Relaxed surfaces of CuAg5 (P-62m)

Miller indices refer to the conventional cell with roughly a = 4.9 Å, c = 4.7 Å. A slab's termination, or an adsorbate's site, needn't be the most stable one. Unless it was free, the lattice is the bulk crystal's, which may come from another functional.

A (11-21) slab (20 Ag and 4 Cu atoms), relaxed in r2SCAN with the first 12 atoms held:
24
Lattice="6.7948 0 0 1.4263 6.6434 0 0 0 21.322" pbc="T T F"
Ag 4.029 1.467 5.966
Ag 2.28 3.632 5.966
Ag 7.221 5.836 6.012
Ag 6.802 1.857 6.315
Ag 3.243 6.261 6.315
Cu 4.989 4.032 6.5
Ag 7.197 4.025 8.131
Ag 5.446 6.191 8.131
Ag 2.191 1.771 8.178
Cu 0 0 8.51
Ag 5.005 2.214 8.51
Ag 3.216 4.429 8.51
Ag 7.235 2.139 10.317
Ag 5.372 4.341 10.335
Ag 3.61 6.625 10.317
Ag 5.026 0.407 10.667
Cu 3.23 2.61 10.699
Ag 1.452 4.828 10.667
Ag 5.416 2.581 12.55
Ag 3.66 4.753 12.55
Ag 0.344 0.278 12.619
Cu 6.402 5.173 12.601
Ag 3.238 0.774 12.803
Ag 1.436 3.004 12.803

A (11-21) slab (20 Ag and 4 Cu atoms), relaxed in r2SCAN with the first 12 atoms held:
24
Lattice="6.7948 0 0 1.4263 6.6434 0 0 0 21.322" pbc="T T F"
Ag 3.224 0.769 6.006
Ag 1.429 2.991 6.006
Ag 0.342 0.277 6.203
Cu 6.398 5.17 6.175
Ag 5.407 2.574 6.275
Ag 3.652 4.746 6.275
Ag 5.005 0.384 8.131
Cu 3.216 2.599 8.131
Ag 1.426 4.813 8.131
Ag 7.236 2.147 8.51
Ag 5.407 4.37 8.463
Ag 3.618 6.624 8.51
Cu 0.005 0.004 10.293
Ag 5.004 2.198 10.262
Ag 3.2 4.431 10.262
Ag 2.176 1.758 10.663
Ag 7.197 4.024 10.696
Ag 5.445 6.192 10.696
Cu 4.968 4.015 12.278
Ag 6.788 1.854 12.492
Ag 3.237 6.247 12.492
Ag 4.029 1.468 12.839
Ag 2.281 3.631 12.839
Ag 7.221 5.835 12.808

A (11-21) slab with H added as an adsorbate (20 Ag, 4 Cu and 1 H atoms), relaxed in r2SCAN with the first 12 atoms held:
25
Lattice="6.7948 0 0 1.4263 6.6434 0 0 0 21.322" pbc="T T F"
Ag 4.029 1.467 5.966
Ag 2.28 3.632 5.966
Ag 7.221 5.836 6.012
Ag 6.802 1.857 6.315
Ag 3.243 6.261 6.315
Cu 4.989 4.032 6.5
Ag 7.197 4.025 8.131
Ag 5.446 6.191 8.131
Ag 2.191 1.771 8.178
Cu 0 0 8.51
Ag 5.005 2.214 8.51
Ag 3.216 4.429 8.51
Ag 7.24 2.147 10.313
Ag 5.381 4.344 10.326
Ag 3.611 6.623 10.312
Ag 5.03 0.4 10.638
Cu 3.248 2.595 10.733
Ag 1.448 4.825 10.698
Ag 5.43 2.559 12.517
Ag 0.345 0.284 12.586
Ag 3.646 4.726 12.578
Cu 6.399 5.18 12.649
Ag 3.253 0.777 12.821
Ag 1.446 2.978 12.788
H 5.117 5.629 13.579

A (11-21) slab with H added as an adsorbate (20 Ag, 4 Cu and 1 H atoms), relaxed in r2SCAN with the first 12 atoms held:
25
Lattice="6.7948 0 0 1.4263 6.6434 0 0 0 21.322" pbc="T T F"
Ag 3.224 0.769 6.006
Ag 1.429 2.991 6.006
Ag 0.342 0.277 6.203
Cu 6.398 5.17 6.175
Ag 5.407 2.574 6.275
Ag 3.652 4.746 6.275
Ag 5.005 0.384 8.131
Cu 3.216 2.599 8.131
Ag 1.426 4.813 8.131
Ag 7.236 2.147 8.51
Ag 5.407 4.37 8.463
Ag 3.618 6.624 8.51
Ag 5.004 2.196 10.257
Ag 3.198 4.431 10.256
Cu 8.218 6.64 10.301
Ag 2.187 1.766 10.643
Ag 7.191 4.017 10.716
Ag 5.438 6.188 10.716
Cu 4.978 4.024 12.368
Ag 6.809 1.841 12.473
Ag 3.231 6.27 12.475
Ag 7.219 5.833 12.805
Ag 4.03 1.439 12.856
Ag 2.254 3.637 12.855
H 4.082 3.295 13.551

A (11-21) slab with H added as an adsorbate (20 Ag, 4 Cu and 1 H atoms), relaxed in r2SCAN with the first 12 atoms held:
25
Lattice="6.7948 0 0 1.4263 6.6434 0 0 0 21.322" pbc="T T F"
Ag 4.029 1.467 5.966
Ag 2.28 3.632 5.966
Ag 7.221 5.836 6.012
Ag 6.802 1.857 6.315
Ag 3.243 6.261 6.315
Cu 4.989 4.032 6.5
Ag 7.197 4.025 8.131
Ag 5.446 6.191 8.131
Ag 2.191 1.771 8.178
Cu 0 0 8.51
Ag 5.005 2.214 8.51
Ag 3.216 4.429 8.51
Ag 7.223 2.132 10.315
Ag 5.384 4.348 10.353
Ag 3.599 6.63 10.356
Ag 5.032 0.393 10.611
Cu 3.256 2.581 10.708
Ag 1.453 4.806 10.66
Ag 5.441 2.605 12.545
Ag 3.635 4.724 12.527
Ag 0.348 0.256 12.665
Cu 6.438 5.167 12.659
Ag 3.3 0.725 12.834
Ag 1.477 2.934 12.77
H 6.555 6.629 13.37

A (11-21) slab with CO added as an adsorbate (20 Ag, 1 C, 4 Cu and 1 O atoms), relaxed in r2SCAN with the first 12 atoms held:
26
Lattice="6.7948 0 0 1.4263 6.6434 0 0 0 21.322" pbc="T T F"
Ag 4.029 1.467 5.966
Ag 2.28 3.632 5.966
Ag 7.221 5.836 6.012
Ag 6.802 1.857 6.315
Ag 3.243 6.261 6.315
Cu 4.989 4.032 6.5
Ag 7.197 4.025 8.131
Ag 5.446 6.191 8.131
Ag 2.191 1.771 8.178
Cu 0 0 8.51
Ag 5.005 2.214 8.51
Ag 3.216 4.429 8.51
Ag 7.224 2.138 10.3
Ag 3.607 6.615 10.3
Ag 5.4 4.364 10.359
Ag 5.015 0.381 10.66
Cu 3.234 2.614 10.675
Ag 1.424 4.825 10.66
Ag 5.392 2.549 12.492
Ag 3.623 4.738 12.492
Ag 0.364 0.295 12.576
Cu 6.41 5.182 12.695
Ag 3.208 0.784 12.768
Ag 1.437 2.974 12.769
C 6.472 5.253 14.523
O 6.499 5.291 15.662

A (11-21) slab with CO added as an adsorbate (20 Ag, 1 C, 4 Cu and 1 O atoms), relaxed in r2SCAN with the first 12 atoms held:
26
Lattice="6.7948 0 0 1.4263 6.6434 0 0 0 21.322" pbc="T T F"
Ag 3.224 0.769 6.006
Ag 1.429 2.991 6.006
Ag 0.342 0.277 6.203
Cu 6.398 5.17 6.175
Ag 5.407 2.574 6.275
Ag 3.652 4.746 6.275
Ag 5.005 0.384 8.131
Cu 3.216 2.599 8.131
Ag 1.426 4.813 8.131
Ag 7.236 2.147 8.51
Ag 5.407 4.37 8.463
Ag 3.618 6.624 8.51
Ag 5.003 2.221 10.288
Ag 3.222 4.425 10.288
Cu 8.21 6.634 10.279
Ag 2.184 1.765 10.645
Ag 7.182 4.02 10.685
Ag 5.438 6.178 10.685
Cu 4.985 4.027 12.448
Ag 6.789 1.822 12.464
Ag 3.206 6.255 12.463
Ag 3.992 1.421 12.812
Ag 2.227 3.605 12.812
Ag 7.229 5.842 12.788
C 5.14 4.164 14.283
O 5.202 4.224 15.423
